Crystal record: FrK2AgAu2P2 (C2/m)

FrK2AgAu2P2 was modelled from FrK2Au3Bi2 (R-3m; itself a constructed crystal) by replacing 33.3% of the Au by Ag in an ordered pattern, then replacing Bi by P.

The geometry is from r2SCAN (VASP, 450 eV cutoff) under symmetry constraints. Values from the hybrid HSE06 (VASP) and PBEsol (VASP) follow a separate relaxation.

Computing times, on virtual CPUs of a shared Intel Xeon server
Method | k-points | One run
r2SCAN (VASP) | 5×5×4 | 5.4 min on 1 CPU
PBEsol (VASP) | 5×5×4 | 2.8 min on 1 CPU
HSE06 (VASP) | 2×2×2 | 5.2 min on 2 CPUs
r2SCAN0 (VASP) | 3×3×2 | 2.6 min on 6 CPUs
One run is the wall time to compute the 8-atom cell from scratch, at fixed geometry with those k-points, plus any analysis of its bands, orbitals and charges, which differs between methods. Semilocal runs correct the energies, forces and stresses of HSE06 (VASP) for a coarse k-mesh, and a single run's time leaves them out.

The formation energy's elemental references include orthorhombic P. Optical values are for the mean permittivity over polarisations, from direct transitions, broadened by 0.1 eV or more, and lack excitons, local fields and phonons. They have a k-mesh of their own (8×8×6), which can leave them a few per cent off. For HSE06 they come from its own bands, often on a coarser mesh. The onset of absorption is not the band gap. In tests on known crystals, it was typically 23% too low in PBEsol and 8% too low in r2SCAN, but 9% too high with the hybrid HSE06. In tests on transparent crystals, the index at 589 nm was typically 11% too high in PBEsol and 6% too high in r2SCAN, and 3 or 4% off with the hybrid HSE06. The HSE06 k-mesh is coarse, which can put its gap about 0.1 eV off.

The crystal is monoclinic (C2/m). Its primitive cell in extended XYZ format, in Å:
8
Lattice="3.1627 5.2362 0.0611 -3.1627 5.2362 0.0611 0 -3.4039 6.8053" pbc="T T T"
K 0 3.511 1.637
K 0 3.557 5.29
Ag 0 -1.702 3.403
Au 1.581 0.916 3.433
Au -1.581 0.916 3.433
P 0 0.115 5.056
P 0 6.953 1.872
Fr 0 0 0

Property | Method and value
Band gap (eV) | r2SCAN gives 1.10, HSE06 gives 1.53, PBEsol gives 0.68
Formation energy (eV/atom) | r2SCAN gives −0.539, HSE06 gives −0.473, PBEsol gives −0.428
Volume per atom (Å³) | r2SCAN gives 28.34, HSE06 gives 28.91, PBEsol gives 27.18
Onset of strong absorption (10 per μm), in eV | r2SCAN gives 1.90, HSE06 gives 2.37, PBEsol gives 1.55
Reflectance at 589 nm (%) | r2SCAN gives 31.8, HSE06 gives 26.7, PBEsol gives 36.6
Refractive index at 589 nm | r2SCAN gives 3.45, HSE06 gives 3.12, PBEsol gives 3.56

In r2SCAN the gap is direct. r2SCAN0 typically makes a semiconductor's gap 0.7 eV too wide. The hybrid r2SCAN0 in the program VASP disagrees on the band gap, giving 2.26 eV.

At 0 K, PBEsol finds no imaginary vibration at the zone centre.